Computed properties of Cd3Ag2Zn2P4 (P-3m1)

Cd3Ag2Zn2P4 was modelled from Ca3Ag2Zn2P4 (P-3m1; itself a constructed crystal) by replacing Ca by Cd.

r2SCAN: meta-GGA DFT (VASP), gave the structure
HSE06: hybrid DFT (VASP), at the r2SCAN geometry
PBEsol: plane-wave DFT (VASP), relaxed for itself
PET-OMat-S: machine-learned potential, relaxed for itself

Computing times, on virtual CPUs of a shared Intel Xeon server
Method | k-points | One run
r2SCAN (VASP) | 8×8×2 | 4.5 min on 2 CPUs
PBEsol (VASP) | 8×8×2 | 2.3 min on 1 CPU
v2-sregTM (VASP) | 8×8×2 | 3.5 min on 2 CPUs
HSE06 (VASP) | 8×8×2 | 14 min on 16 CPUs
PET-OMat-S | n/a | under 1 s on 1 CPU
One run is the wall time to compute the 11-atom cell from scratch, at fixed geometry with those k-points, plus any analysis of its bands, orbitals and charges, which differs between methods. HSE06 (VASP) takes its exact exchange from every second k-point along each axis.

A machine-learned potential finds that this structure, once disturbed, distorts and gains at least 86 meV per atom. The formation energy's elemental references include orthorhombic P. HSE06 tends to make a metal's bands too wide and its moments too large, so a GGA is often nearer to measurement. The density of states is a broadened average over interpolated bands, and can be 20% or more from the value at the Fermi level itself.

The crystal is trigonal, P-3m1 (No. 164), with a = 4.126 Å, c = 14.342 Å. Its sites are P 2d (1/3, 2/3, 0.3884), 2d (2/3, 1/3, 0.1189); Cd 1a (0, 0, 0), 2c (0, 0, 0.2721); Zn 2d (2/3, 1/3, 0.4361); Ag 2d (1/3, 2/3, 0.1626).

Property | Method and value
Formation energy (eV/atom) | r2SCAN gives 0.050, PBEsol gives 0.092, PET-OMat-S gives 0.084
Volume per atom (Å³) | r2SCAN gives 19.22, PBEsol gives 18.66, PET-OMat-S gives 19.78
Density of states within 0.4 eV of E_F (states/eV per atom) | r2SCAN gives 0.21, HSE06 gives 0.16, PBEsol gives 0.25

It has no band gap in r2SCAN. It has none in HSE06 either.

At 0 K, PET-OMat-S finds a vibration that is very soft or unstable. In r2SCAN it is unstable against its elements.